Relaxed structures from a DFT study of acetylacetone (enol) adsorbed on hydroxylated monoclinic HfO2(001), with 7.6 bridging OH per nm²

They can include metastable forms and reference structures, such as a clean host or a free molecule. Learned potentials proposed many of the starting structures, and made any amorphous part.

A slab (C5H24Hf32O74), relaxed in r2SCAN+rVV10 with the first 36 atoms held:
135
Lattice="10.179 0 0 0 10.3684 0 0 0 32" pbc="T T F"
H 3.292 1.962 5
H 8.381 1.962 5.001
H 3.289 7.146 5
H 8.379 7.145 5
O 3.831 1.323 5.473
O 8.92 1.323 5.473
O 3.829 6.508 5.472
O 8.919 6.507 5.472
H 0.565 0.193 5.641
H 5.654 0.192 5.641
H 0.564 5.377 5.64
H 5.653 5.374 5.643
O 4.339 3.885 5.775
O 9.429 3.885 5.775
O 4.34 9.069 5.774
O 9.429 9.069 5.774
O 1.188 0.791 6.1
O 6.277 0.791 6.099
O 1.187 5.975 6.099
O 6.276 5.973 6.1
Hf 2.993 4.966 6.691
Hf 8.083 4.966 6.691
Hf 2.994 10.15 6.691
Hf 8.083 10.15 6.691
Hf 5.069 2.405 6.925
Hf 10.159 2.406 6.925
Hf 5.069 7.59 6.924
Hf 10.158 7.59 6.924
O 1.733 3.438 7.218
O 6.823 3.437 7.218
O 1.733 8.621 7.218
O 6.823 8.621 7.218
O 3.591 1.225 8.029
O 8.681 1.225 8.029
O 3.591 6.409 8.028
O 8.681 6.409 8.028
O 4.04 3.888 8.309
O 9.119 3.888 8.319
O 4.035 9.07 8.306
O 9.124 9.07 8.306
O 0.815 1.647 8.835
O 5.903 1.646 8.832
O 0.808 6.832 8.839
O 5.908 6.826 8.837
Hf 2.466 2.772 9.199
Hf 7.545 2.779 9.207
Hf 2.463 7.953 9.194
Hf 7.557 7.955 9.204
Hf 4.694 0.218 9.648
Hf 9.789 0.216 9.649
Hf 4.715 5.396 9.66
Hf 9.785 5.402 9.661
O 1.304 4.272 9.924
O 1.298 9.445 9.933
O 6.386 9.444 9.933
O 6.398 4.262 9.969
O 3.129 1.326 10.592
O 8.215 1.331 10.595
O 3.136 6.509 10.595
O 8.209 6.511 10.63
O 3.632 3.835 10.865
O 8.712 3.848 10.899
O 3.613 9.023 10.864
O 8.712 9.015 10.86
O 0.346 0.889 11.53
O 5.459 0.908 11.514
O 0.357 6.074 11.533
O 5.456 6.083 11.549
Hf 2.052 4.934 11.805
Hf 2.042 10.126 11.809
Hf 7.158 10.15 11.789
Hf 7.166 4.958 11.87
Hf 4.307 2.399 12.262
Hf 9.376 2.406 12.279
Hf 4.253 7.568 12.251
Hf 9.372 7.566 12.289
O 0.898 3.45 12.563
O 5.989 3.488 12.624
O 0.846 8.687 12.616
O 5.918 8.716 12.603
O 2.733 1.264 13.151
O 7.798 1.288 13.172
O 2.681 6.451 13.159
O 7.777 6.481 13.273
O 3.187 3.933 13.411
O 3.154 9.115 13.429
O 8.246 9.15 13.388
O 8.308 3.98 13.51
O 10.104 1.729 14.242
O 10.084 6.937 14.241
O 4.956 6.953 14.225
O 5.016 1.74 14.258
Hf 6.7 7.998 14.446
Hf 1.703 2.716 14.488
Hf 6.79 2.751 14.543
Hf 1.668 7.939 14.552
Hf 3.75 0.199 14.774
Hf 8.853 0.188 14.768
Hf 3.727 5.388 14.764
Hf 8.887 5.436 14.967
O 0.522 4.341 15.168
O 5.527 4.358 15.289
O 0.51 9.601 15.322
O 5.569 9.601 15.336
O 7.509 1.25 15.725
O 2.404 1.269 15.707
H 1.071 4.914 15.736
H 6.129 5.014 15.711
O 2.408 6.475 15.717
H 1.135 10.229 15.743
H 6.216 10.243 15.708
O 7.155 6.407 15.766
O 8.055 8.893 15.823
O 2.901 3.826 15.97
O 7.96 3.821 16.038
O 2.941 9.02 15.989
H 3.469 3.184 16.405
H 3.483 8.373 16.446
H 8.403 3.186 16.605
H 7.331 6.702 16.712
H 8.005 8.631 16.758
O 9.514 6.075 16.878
H 1.712 5.419 17.831
H 0.69 4.003 17.911
C 9.83 5.856 18.101
O 7.375 7.534 18.071
C 0.849 4.992 18.349
C 8.002 7.229 19.12
C 9.146 6.401 19.182
H 1.067 4.883 19.409
H 9.545 6.19 20.164
H 7.443 8.892 20.322
C 7.468 7.803 20.407
H 6.434 7.475 20.537
H 8.053 7.52 21.279

A slab (C5H24Hf32O74), relaxed in r2SCAN+rVV10 with the first 36 atoms held:
135
Lattice="10.179 0 0 0 10.3684 0 0 0 32" pbc="T T F"
H 3.292 1.962 5
H 8.381 1.962 5.001
H 3.289 7.146 5
H 8.379 7.145 5
O 3.831 1.323 5.473
O 8.92 1.323 5.473
O 3.829 6.508 5.472
O 8.919 6.507 5.472
H 0.565 0.193 5.641
H 5.654 0.192 5.641
H 0.564 5.377 5.64
H 5.653 5.374 5.643
O 4.339 3.885 5.775
O 9.429 3.885 5.775
O 4.34 9.069 5.774
O 9.429 9.069 5.774
O 1.188 0.791 6.1
O 6.277 0.791 6.099
O 1.187 5.975 6.099
O 6.276 5.973 6.1
Hf 2.993 4.966 6.691
Hf 8.083 4.966 6.691
Hf 2.994 10.15 6.691
Hf 8.083 10.15 6.691
Hf 5.069 2.405 6.925
Hf 10.159 2.406 6.925
Hf 5.069 7.59 6.924
Hf 10.158 7.59 6.924
O 1.733 3.438 7.218
O 6.823 3.437 7.218
O 1.733 8.621 7.218
O 6.823 8.621 7.218
O 3.591 1.225 8.029
O 8.681 1.225 8.029
O 3.591 6.409 8.028
O 8.681 6.409 8.028
O 4.035 3.886 8.306
O 9.124 3.886 8.307
O 4.03 9.072 8.319
O 9.13 9.072 8.309
O 0.819 1.642 8.838
O 5.898 1.648 8.839
O 0.813 6.831 8.832
O 5.904 6.832 8.834
Hf 2.468 2.772 9.205
Hf 7.552 2.769 9.195
Hf 2.455 7.963 9.207
Hf 7.555 7.957 9.199
Hf 4.7 5.401 9.649
Hf 9.784 5.402 9.648
Hf 4.695 0.218 9.661
Hf 9.805 0.212 9.66
O 1.297 4.26 9.933
O 6.387 4.261 9.933
O 6.393 9.456 9.924
O 1.309 9.447 9.969
O 3.119 1.327 10.631
O 8.226 1.325 10.595
O 3.126 6.516 10.595
O 8.218 6.511 10.592
O 3.623 3.831 10.859
O 8.703 3.84 10.864
O 3.623 9.033 10.9
O 8.722 9.02 10.865
O 0.367 0.899 11.549
O 5.447 0.891 11.533
O 0.37 6.093 11.514
O 5.436 6.075 11.53
Hf 7.132 4.943 11.809
Hf 2.068 4.966 11.789
Hf 7.142 10.119 11.805
Hf 2.077 10.144 11.871
Hf 4.283 2.382 12.289
Hf 9.342 2.385 12.251
Hf 4.287 7.591 12.279
Hf 9.397 7.584 12.262
O 0.829 3.534 12.603
O 5.935 3.504 12.616
O 5.987 8.636 12.563
O 0.899 8.673 12.624
O 7.771 1.268 13.159
O 7.823 6.45 13.151
O 2.709 6.473 13.172
O 2.688 1.297 13.274
O 8.243 3.932 13.429
O 3.157 3.967 13.387
O 8.277 9.119 13.411
O 3.219 9.166 13.511
O 4.996 1.753 14.24
O 10.046 1.77 14.225
O 5.015 6.914 14.242
O 10.106 6.925 14.258
Hf 1.611 2.815 14.446
Hf 1.701 7.936 14.543
Hf 6.793 7.901 14.488
Hf 6.757 2.756 14.552
Hf 8.817 0.206 14.764
Hf 3.764 5.374 14.767
Hf 8.839 5.385 14.774
Hf 3.797 0.254 14.969
O 5.611 9.525 15.171
O 0.48 4.418 15.336
O 5.599 4.418 15.321
O 0.438 9.544 15.29
O 7.499 1.293 15.717
H 6.225 5.046 15.743
H 1.126 5.06 15.708
O 2.42 6.436 15.725
O 7.494 6.455 15.707
H 6.16 10.097 15.74
H 1.039 10.199 15.714
O 2.066 1.225 15.77
O 2.965 3.712 15.821
O 8.03 3.838 15.989
O 2.87 9.008 16.039
O 7.991 9.012 15.97
H 8.572 3.19 16.446
H 8.557 8.37 16.406
H 3.314 8.373 16.605
H 2.245 1.522 16.713
H 2.91 3.452 16.757
O 4.425 0.895 16.878
H 6.819 0.265 17.818
H 5.797 9.219 17.931
C 4.76 0.706 18.101
O 2.299 2.372 18.069
C 5.961 10.215 18.351
C 2.948 2.103 19.114
C 4.095 1.279 19.179
H 6.19 10.123 19.411
H 4.512 1.095 20.159
H 2.482 3.812 20.289
C 2.445 2.725 20.392
H 1.395 2.457 20.528
H 3.017 2.427 21.268

A slab (C5H24Hf32O74), relaxed in r2SCAN+rVV10 with the first 36 atoms held:
135
Lattice="10.179 0 0 0 10.3684 0 0 0 32" pbc="T T F"
H 3.292 1.962 5
H 8.381 1.962 5.001
H 3.289 7.146 5
H 8.379 7.145 5
O 3.831 1.323 5.473
O 8.92 1.323 5.473
O 3.829 6.508 5.472
O 8.919 6.507 5.472
H 0.565 0.193 5.641
H 5.654 0.192 5.641
H 0.564 5.377 5.64
H 5.653 5.374 5.643
O 4.339 3.885 5.775
O 9.429 3.885 5.775
O 4.34 9.069 5.774
O 9.429 9.069 5.774
O 1.188 0.791 6.1
O 6.277 0.791 6.099
O 1.187 5.975 6.099
O 6.276 5.973 6.1
Hf 2.993 4.966 6.691
Hf 8.083 4.966 6.691
Hf 2.994 10.15 6.691
Hf 8.083 10.15 6.691
Hf 5.069 2.405 6.925
Hf 10.159 2.406 6.925
Hf 5.069 7.59 6.924
Hf 10.158 7.59 6.924
O 1.733 3.438 7.218
O 6.823 3.437 7.218
O 1.733 8.621 7.218
O 6.823 8.621 7.218
O 3.591 1.225 8.029
O 8.681 1.225 8.029
O 3.591 6.409 8.028
O 8.681 6.409 8.028
O 4.034 3.886 8.309
O 9.123 3.886 8.309
O 4.037 9.072 8.312
O 9.121 9.071 8.317
O 0.814 1.643 8.834
O 5.905 1.643 8.838
O 0.816 6.827 8.831
O 5.903 6.83 8.834
Hf 2.463 2.769 9.199
Hf 7.554 2.773 9.202
Hf 2.464 7.955 9.199
Hf 7.547 7.96 9.208
Hf 4.71 0.213 9.663
Hf 9.788 0.218 9.655
Hf 4.698 5.401 9.65
Hf 9.786 5.405 9.652
O 1.293 4.256 9.941
O 6.385 4.258 9.942
O 1.3 9.446 9.939
O 6.395 9.445 9.962
O 3.133 1.325 10.602
O 8.217 1.327 10.604
O 3.131 6.511 10.591
O 8.215 6.516 10.599
O 3.615 3.838 10.869
O 8.708 3.839 10.869
O 3.627 9.021 10.876
O 8.716 9.031 10.897
O 0.365 0.904 11.527
O 0.358 6.092 11.522
O 5.454 6.088 11.525
O 5.452 0.895 11.55
Hf 2.05 4.952 11.806
Hf 7.146 4.95 11.812
Hf 2.049 10.123 11.813
Hf 7.167 10.142 11.857
Hf 4.27 2.391 12.265
Hf 9.366 2.389 12.27
Hf 4.307 7.585 12.265
Hf 9.372 7.587 12.281
O 0.846 3.522 12.628
O 5.925 3.515 12.616
O 0.882 8.659 12.6
O 5.979 8.682 12.629
O 2.682 1.271 13.179
O 7.801 1.3 13.189
O 2.737 6.455 13.156
O 7.795 6.472 13.174
O 3.157 3.942 13.428
O 8.245 3.954 13.419
O 3.186 9.121 13.431
O 8.293 9.155 13.505
O 10.076 1.772 14.243
O 10.114 6.885 14.239
O 4.945 1.773 14.258
O 5.013 6.941 14.271
Hf 1.656 2.773 14.518
Hf 6.732 2.756 14.515
Hf 1.693 7.904 14.51
Hf 6.781 7.958 14.551
Hf 3.732 0.194 14.775
Hf 3.764 5.388 14.775
Hf 8.832 5.382 14.777
Hf 8.848 0.267 14.938
O 0.476 9.459 15.257
O 5.547 9.596 15.302
O 0.48 4.384 15.355
O 5.581 4.405 15.354
H 6.175 10.295 15.63
O 7.28 1.231 15.676
O 2.36 1.279 15.727
O 2.419 6.455 15.712
O 7.496 6.456 15.72
H 1.108 5.002 15.785
H 6.211 5.035 15.765
H 0.994 9.968 15.9
O 2.928 3.829 15.98
O 8.039 3.782 15.969
O 2.903 9.031 16.004
O 7.971 9.012 16.063
H 8.669 3.156 16.34
H 3.495 3.21 16.446
H 8.543 8.339 16.441
H 3.456 8.383 16.446
O 9.813 0.957 16.894
H 2.119 1.373 17.139
H 7.679 10.276 18.016
C 9.46 1.073 18.104
O 2.379 1.558 18.143
H 7.413 1.623 18.091
C 8.036 0.821 18.495
C 0.171 1.458 19.137
C 1.538 1.668 19.121
H 7.917 0.769 19.574
H 9.893 1.579 20.109
H 2.717 3.025 20.242
C 2.228 2.06 20.391
H 3.015 1.337 20.611
H 1.545 2.127 21.233

A slab (C5H24Hf32O74), relaxed in r2SCAN+rVV10 with the first 36 atoms held:
135
Lattice="10.179 0 0 0 10.3684 0 0 0 32" pbc="T T F"
H 3.292 1.962 5
H 8.381 1.962 5.001
H 3.289 7.146 5
H 8.379 7.145 5
O 3.831 1.323 5.473
O 8.92 1.323 5.473
O 3.829 6.508 5.472
O 8.919 6.507 5.472
H 0.565 0.193 5.641
H 5.654 0.192 5.641
H 0.564 5.377 5.64
H 5.653 5.374 5.643
O 4.339 3.885 5.775
O 9.429 3.885 5.775
O 4.34 9.069 5.774
O 9.429 9.069 5.774
O 1.188 0.791 6.1
O 6.277 0.791 6.099
O 1.187 5.975 6.099
O 6.276 5.973 6.1
Hf 2.993 4.966 6.691
Hf 8.083 4.966 6.691
Hf 2.994 10.15 6.691
Hf 8.083 10.15 6.691
Hf 5.069 2.405 6.925
Hf 10.159 2.406 6.925
Hf 5.069 7.59 6.924
Hf 10.158 7.59 6.924
O 1.733 3.438 7.218
O 6.823 3.437 7.218
O 1.733 8.621 7.218
O 6.823 8.621 7.218
O 3.591 1.225 8.029
O 8.681 1.225 8.029
O 3.591 6.409 8.028
O 8.681 6.409 8.028
O 4.035 3.886 8.306
O 9.124 3.886 8.307
O 4.036 9.072 8.314
O 9.121 9.071 8.318
O 0.816 1.639 8.832
O 5.903 1.645 8.841
O 0.817 6.827 8.828
O 5.902 6.833 8.835
Hf 2.465 2.768 9.198
Hf 7.554 2.773 9.2
Hf 2.462 7.956 9.2
Hf 7.547 7.961 9.21
Hf 4.7 5.398 9.646
Hf 4.713 0.211 9.666
Hf 9.788 0.218 9.655
Hf 9.783 5.406 9.651
O 1.291 4.256 9.937
O 6.388 4.263 9.935
O 1.297 9.442 9.947
O 6.399 9.448 9.961
O 3.13 1.323 10.61
O 8.218 1.326 10.605
O 3.131 6.509 10.588
O 8.213 6.516 10.6
O 3.615 3.835 10.856
O 8.707 3.838 10.864
O 3.624 9.02 10.88
O 8.72 9.032 10.9
O 0.369 0.91 11.523
O 0.363 6.102 11.515
O 5.449 6.081 11.527
O 5.449 0.885 11.553
Hf 7.145 4.949 11.81
Hf 2.056 4.964 11.79
Hf 2.045 10.125 11.818
Hf 7.173 10.142 11.864
Hf 4.269 2.385 12.262
Hf 9.351 2.381 12.268
Hf 4.314 7.584 12.266
Hf 9.375 7.591 12.288
O 0.836 3.537 12.624
O 5.924 3.503 12.599
O 0.887 8.665 12.619
O 5.987 8.675 12.618
O 2.668 1.271 13.208
O 7.793 1.305 13.19
O 2.736 6.458 13.156
O 7.798 6.473 13.172
O 3.16 3.95 13.398
O 8.238 3.954 13.409
O 3.198 9.126 13.437
O 8.3 9.16 13.509
O 4.936 1.76 14.244
O 10.076 1.763 14.225
O 10.122 6.868 14.237
O 5.005 6.956 14.268
Hf 1.632 2.806 14.465
Hf 6.722 2.752 14.512
Hf 1.694 7.892 14.521
Hf 6.791 7.952 14.543
Hf 3.759 0.168 14.776
Hf 3.777 5.376 14.762
Hf 8.827 5.37 14.777
Hf 8.853 0.27 14.986
O 5.612 4.439 15.302
O 0.466 9.418 15.295
O 5.553 9.604 15.274
O 0.472 4.394 15.354
H 6.188 10.317 15.586
O 2.295 1.222 15.731
O 7.238 1.209 15.668
H 1.119 5.041 15.71
H 6.24 5.075 15.712
O 2.433 6.442 15.721
O 7.492 6.446 15.718
O 2.964 3.759 15.85
O 8.044 3.755 15.944
O 2.925 9.026 16.015
H 0.961 9.896 15.977
O 7.951 8.993 16.052
H 8.623 3.156 16.426
H 8.515 8.329 16.457
H 3.469 8.37 16.457
H 2.096 1.478 16.688
H 2.807 3.557 16.79
O 9.719 0.957 16.891
H 7.24 0.931 17.924
O 1.925 2.408 17.909
C 9.344 1.145 18.106
H 8.06 9.839 18.392
C 8.044 0.549 18.555
C 1.136 2.535 18.884
C 10.064 1.904 19.033
H 7.842 0.762 19.602
H 1.726 4.456 19.575
H 9.581 2.044 19.99
C 1.601 3.452 19.988
H 2.584 3.127 20.334
H 0.911 3.498 20.828

A slab (C5H24Hf32O74), relaxed in r2SCAN+rVV10 with the first 36 atoms held:
135
Lattice="10.179 0 0 0 10.3684 0 0 0 32" pbc="T T F"
H 3.292 1.962 5
H 8.381 1.962 5.001
H 3.289 7.146 5
H 8.379 7.145 5
O 3.831 1.323 5.473
O 8.92 1.323 5.473
O 3.829 6.508 5.472
O 8.919 6.507 5.472
H 0.565 0.193 5.641
H 5.654 0.192 5.641
H 0.564 5.377 5.64
H 5.653 5.374 5.643
O 4.339 3.885 5.775
O 9.429 3.885 5.775
O 4.34 9.069 5.774
O 9.429 9.069 5.774
O 1.188 0.791 6.1
O 6.277 0.791 6.099
O 1.187 5.975 6.099
O 6.276 5.973 6.1
Hf 2.993 4.966 6.691
Hf 8.083 4.966 6.691
Hf 2.994 10.15 6.691
Hf 8.083 10.15 6.691
Hf 5.069 2.405 6.925
Hf 10.159 2.406 6.925
Hf 5.069 7.59 6.924
Hf 10.158 7.59 6.924
O 1.733 3.438 7.218
O 6.823 3.437 7.218
O 1.733 8.621 7.218
O 6.823 8.621 7.218
O 3.591 1.225 8.029
O 8.681 1.225 8.029
O 3.591 6.409 8.028
O 8.681 6.409 8.028
O 4.034 3.887 8.312
O 9.124 3.888 8.311
O 4.034 9.072 8.313
O 9.123 9.071 8.313
O 0.815 1.644 8.835
O 5.904 1.642 8.834
O 0.814 6.829 8.837
O 5.904 6.827 8.835
Hf 2.462 2.773 9.203
Hf 7.553 2.771 9.201
Hf 2.463 7.955 9.203
Hf 7.551 7.955 9.203
Hf 4.699 0.218 9.656
Hf 9.79 0.217 9.655
Hf 4.699 5.402 9.656
Hf 9.788 5.402 9.656
O 1.298 4.262 9.945
O 6.385 4.258 9.947
O 1.3 9.442 9.946
O 6.386 9.441 9.949
O 3.129 1.327 10.597
O 8.219 1.325 10.594
O 3.129 6.511 10.599
O 8.218 6.511 10.598
O 3.622 3.84 10.874
O 8.711 3.838 10.871
O 3.624 9.021 10.881
O 8.711 9.023 10.881
O 0.362 0.898 11.53
O 5.451 0.904 11.534
O 0.356 6.085 11.542
O 5.451 6.088 11.535
Hf 2.055 4.95 11.821
Hf 7.147 4.95 11.817
Hf 2.056 10.132 11.819
Hf 7.142 10.132 11.82
Hf 4.285 2.402 12.272
Hf 9.379 2.398 12.266
Hf 4.287 7.582 12.278
Hf 9.378 7.588 12.278
O 0.866 3.496 12.614
O 5.949 3.511 12.627
O 0.864 8.691 12.626
O 5.952 8.688 12.63
O 2.709 1.282 13.169
O 7.8 1.286 13.162
O 2.709 6.468 13.176
O 7.801 6.465 13.174
O 8.271 3.946 13.427
O 3.169 3.951 13.431
O 3.174 9.133 13.447
O 8.26 9.135 13.446
O 4.985 1.765 14.266
O 10.08 1.755 14.264
O 5.003 6.936 14.28
O 10.079 6.967 14.285
Hf 1.673 2.758 14.538
Hf 6.766 2.757 14.53
Hf 6.765 7.945 14.552
Hf 1.675 7.953 14.552
Hf 3.746 0.218 14.79
Hf 8.825 0.22 14.789
Hf 3.742 5.388 14.795
Hf 8.841 5.39 14.781
O 0.51 4.436 15.284
O 0.478 9.592 15.341
O 5.568 9.579 15.333
O 5.564 4.407 15.354
O 7.394 1.224 15.684
O 2.345 1.254 15.709
H 1.133 5.049 15.727
H 6.208 5.064 15.695
O 2.407 6.492 15.727
O 7.493 6.471 15.727
H 1.108 10.248 15.717
H 6.195 10.243 15.711
O 8.056 3.794 15.904
O 2.921 3.822 15.953
O 2.931 9.041 16.017
O 8.027 9.027 16.019
H 3.5 8.367 16.399
H 8.615 8.353 16.373
H 3.328 3.328 16.677
H 7.807 3.684 16.839
H 2.629 0.754 17.913
H 9.024 1.809 18.082
H 5.292 3.116 18.122
H 8.32 0.164 18.183
O 4.34 2.738 18.217
O 6.798 2.992 18.177
C 6.925 1.763 18.43
C 4.515 1.466 18.546
C 5.779 0.939 18.638
C 8.291 1.178 18.583
C 3.265 0.715 18.802
H 5.905 10.262 18.879
H 3.468 10.047 19.058
H 8.54 1.132 19.648
H 2.721 1.196 19.619

A slab (C5H24Hf32O74), relaxed in r2SCAN+rVV10 with the first 36 atoms held:
135
Lattice="10.179 0 0 0 10.3684 0 0 0 32" pbc="T T F"
H 3.292 1.962 5
H 8.381 1.962 5.001
H 3.289 7.146 5
H 8.379 7.145 5
O 3.831 1.323 5.473
O 8.92 1.323 5.473
O 3.829 6.508 5.472
O 8.919 6.507 5.472
H 0.565 0.193 5.641
H 5.654 0.192 5.641
H 0.564 5.377 5.64
H 5.653 5.374 5.643
O 4.339 3.885 5.775
O 9.429 3.885 5.775
O 4.34 9.069 5.774
O 9.429 9.069 5.774
O 1.188 0.791 6.1
O 6.277 0.791 6.099
O 1.187 5.975 6.099
O 6.276 5.973 6.1
Hf 2.993 4.966 6.691
Hf 8.083 4.966 6.691
Hf 2.994 10.15 6.691
Hf 8.083 10.15 6.691
Hf 5.069 2.405 6.925
Hf 10.159 2.406 6.925
Hf 5.069 7.59 6.924
Hf 10.158 7.59 6.924
O 1.733 3.438 7.218
O 6.823 3.437 7.218
O 1.733 8.621 7.218
O 6.823 8.621 7.218
O 3.591 1.225 8.029
O 8.681 1.225 8.029
O 3.591 6.409 8.028
O 8.681 6.409 8.028
O 4.035 3.886 8.306
O 9.124 3.886 8.307
O 4.03 9.072 8.319
O 9.13 9.072 8.309
O 0.819 1.642 8.838
O 5.898 1.648 8.839
O 0.813 6.831 8.832
O 5.904 6.832 8.834
Hf 2.468 2.772 9.205
Hf 7.552 2.769 9.195
Hf 2.455 7.963 9.207
Hf 7.555 7.957 9.199
Hf 4.7 5.401 9.649
Hf 9.784 5.402 9.648
Hf 4.695 0.218 9.661
Hf 9.805 0.211 9.66
O 1.297 4.26 9.934
O 6.387 4.261 9.934
O 6.393 9.456 9.924
O 1.309 9.446 9.969
O 3.119 1.327 10.631
O 8.226 1.325 10.595
O 3.126 6.516 10.595
O 8.218 6.511 10.592
O 3.622 3.831 10.86
O 8.702 3.839 10.864
O 3.623 9.032 10.899
O 8.722 9.019 10.865
O 0.367 0.899 11.549
O 5.447 0.891 11.533
O 0.369 6.093 11.514
O 5.435 6.074 11.53
Hf 7.131 4.942 11.809
Hf 2.068 4.966 11.789
Hf 7.141 10.118 11.805
Hf 2.077 10.143 11.871
Hf 4.282 2.382 12.289
Hf 9.342 2.384 12.251
Hf 4.287 7.591 12.279
Hf 9.397 7.583 12.262
O 0.828 3.533 12.603
O 5.935 3.503 12.616
O 5.987 8.635 12.563
O 0.899 8.672 12.624
O 7.77 1.267 13.159
O 7.823 6.449 13.151
O 2.709 6.472 13.172
O 2.688 1.297 13.273
O 8.243 3.931 13.429
O 3.157 3.966 13.388
O 8.277 9.118 13.411
O 3.219 9.165 13.51
O 4.995 1.752 14.241
O 10.046 1.769 14.225
O 5.015 6.913 14.242
O 10.105 6.924 14.258
Hf 1.61 2.814 14.447
Hf 1.701 7.935 14.543
Hf 6.792 7.9 14.488
Hf 6.757 2.755 14.552
Hf 8.817 0.205 14.764
Hf 3.764 5.373 14.768
Hf 8.839 5.383 14.774
Hf 3.797 0.253 14.968
O 5.611 9.526 15.169
O 0.48 4.418 15.336
O 5.599 4.417 15.322
O 0.438 9.543 15.29
O 7.497 1.291 15.717
H 6.224 5.045 15.743
H 1.126 5.06 15.708
O 2.419 6.435 15.725
O 7.494 6.454 15.707
H 6.16 10.098 15.737
H 1.039 10.198 15.712
O 2.066 1.224 15.768
O 2.965 3.71 15.822
O 8.03 3.837 15.99
O 2.87 9.006 16.038
O 7.991 9.011 15.97
H 8.572 3.189 16.447
H 8.557 8.369 16.405
H 3.313 8.371 16.605
H 2.243 1.519 16.713
H 2.914 3.449 16.758
O 4.425 0.892 16.878
H 6.807 0.24 17.828
H 5.781 9.195 17.916
C 4.747 0.683 18.101
O 2.292 2.359 18.072
C 5.944 10.186 18.349
C 2.928 2.068 19.119
C 4.072 1.24 19.181
H 6.165 10.08 19.409
H 4.479 1.039 20.163
H 2.39 3.749 20.303
C 2.408 2.662 20.402
H 1.374 2.343 20.547
H 3 2.388 21.273

A slab (C5H24Hf32O74), relaxed in r2SCAN+rVV10 with the first 36 atoms held:
135
Lattice="10.179 0 0 0 10.3684 0 0 0 32" pbc="T T F"
H 3.292 1.962 5
H 8.381 1.962 5.001
H 3.289 7.146 5
H 8.379 7.145 5
O 3.831 1.323 5.473
O 8.92 1.323 5.473
O 3.829 6.508 5.472
O 8.919 6.507 5.472
H 0.565 0.193 5.641
H 5.654 0.192 5.641
H 0.564 5.377 5.64
H 5.653 5.374 5.643
O 4.339 3.885 5.775
O 9.429 3.885 5.775
O 4.34 9.069 5.774
O 9.429 9.069 5.774
O 1.188 0.791 6.1
O 6.277 0.791 6.099
O 1.187 5.975 6.099
O 6.276 5.973 6.1
Hf 2.993 4.966 6.691
Hf 8.083 4.966 6.691
Hf 2.994 10.15 6.691
Hf 8.083 10.15 6.691
Hf 5.069 2.405 6.925
Hf 10.159 2.406 6.925
Hf 5.069 7.59 6.924
Hf 10.158 7.59 6.924
O 1.733 3.438 7.218
O 6.823 3.437 7.218
O 1.733 8.621 7.218
O 6.823 8.621 7.218
O 3.591 1.225 8.029
O 8.681 1.225 8.029
O 3.591 6.409 8.028
O 8.681 6.409 8.028
O 4.03 3.888 8.32
O 9.129 3.888 8.31
O 4.034 9.07 8.309
O 9.125 9.072 8.309
O 0.813 1.647 8.836
O 5.903 1.648 8.836
O 0.815 6.828 8.837
O 5.899 6.834 8.841
Hf 2.458 2.776 9.209
Hf 7.553 2.774 9.199
Hf 2.463 7.957 9.202
Hf 7.555 7.953 9.199
Hf 4.698 0.218 9.652
Hf 9.788 0.216 9.652
Hf 4.697 5.404 9.657
Hf 9.8 5.397 9.66
O 6.396 4.276 9.927
O 1.297 9.445 9.943
O 6.389 9.445 9.935
O 1.309 4.263 9.961
O 3.126 1.332 10.6
O 8.22 1.329 10.592
O 3.127 6.514 10.602
O 8.225 6.508 10.599
O 3.624 3.846 10.905
O 8.721 3.838 10.868
O 3.619 9.025 10.869
O 8.708 9.021 10.869
O 0.361 0.901 11.531
O 5.438 0.885 11.529
O 0.366 6.076 11.547
O 5.444 6.075 11.545
Hf 7.137 4.934 11.812
Hf 2.055 10.136 11.816
Hf 7.142 10.132 11.806
Hf 2.077 4.957 11.854
Hf 4.283 2.392 12.276
Hf 9.39 2.406 12.26
Hf 4.287 7.59 12.268
Hf 9.359 7.57 12.262
O 5.993 3.427 12.551
O 0.897 3.491 12.624
O 0.844 8.69 12.614
O 5.954 8.695 12.618
O 2.702 1.289 13.178
O 7.825 1.266 13.157
O 2.724 6.484 13.184
O 7.771 6.454 13.168
O 8.274 3.934 13.418
O 8.257 9.121 13.433
O 3.16 9.15 13.424
O 3.211 3.96 13.531
O 5.009 1.717 14.247
O 10.094 1.766 14.269
O 4.969 7.011 14.266
O 10.037 6.95 14.252
Hf 6.778 2.714 14.491
Hf 1.685 2.752 14.545
Hf 1.641 7.941 14.515
Hf 6.762 7.95 14.54
Hf 3.743 0.197 14.801
Hf 8.858 0.197 14.772
Hf 8.806 5.387 14.779
Hf 3.768 5.474 14.889
O 5.649 4.406 15.082
O 0.461 4.406 15.323
O 0.492 9.588 15.341
O 5.583 9.585 15.361
H 1.084 5.168 15.524
H 6.201 4.986 15.642
O 2.35 1.241 15.706
O 7.506 1.257 15.71
O 2.164 6.39 15.663
O 7.47 6.473 15.724
H 1.127 10.234 15.73
H 6.209 10.227 15.76
O 7.995 3.81 15.983
O 2.951 8.945 15.965
O 8.037 9.017 16.003
O 2.932 3.824 16.083
H 8.595 3.16 16.358
H 3.516 8.295 16.394
H 8.632 8.351 16.358
H 4.173 3.314 16.832
H 2.408 4.202 16.797
O 4.491 5.963 16.912
O 4.893 2.766 17.305
C 5.271 5.881 17.896
H 6.377 7.68 17.851
H 7.11 1.784 17.988
C 5.719 3.357 18.124
C 5.838 4.7 18.439
C 5.667 7.188 18.523
H 4.789 7.831 18.599
C 6.619 2.363 18.777
H 6.566 4.89 19.215
H 6.019 1.659 19.36
H 7.359 2.833 19.418
H 6.13 7.071 19.5
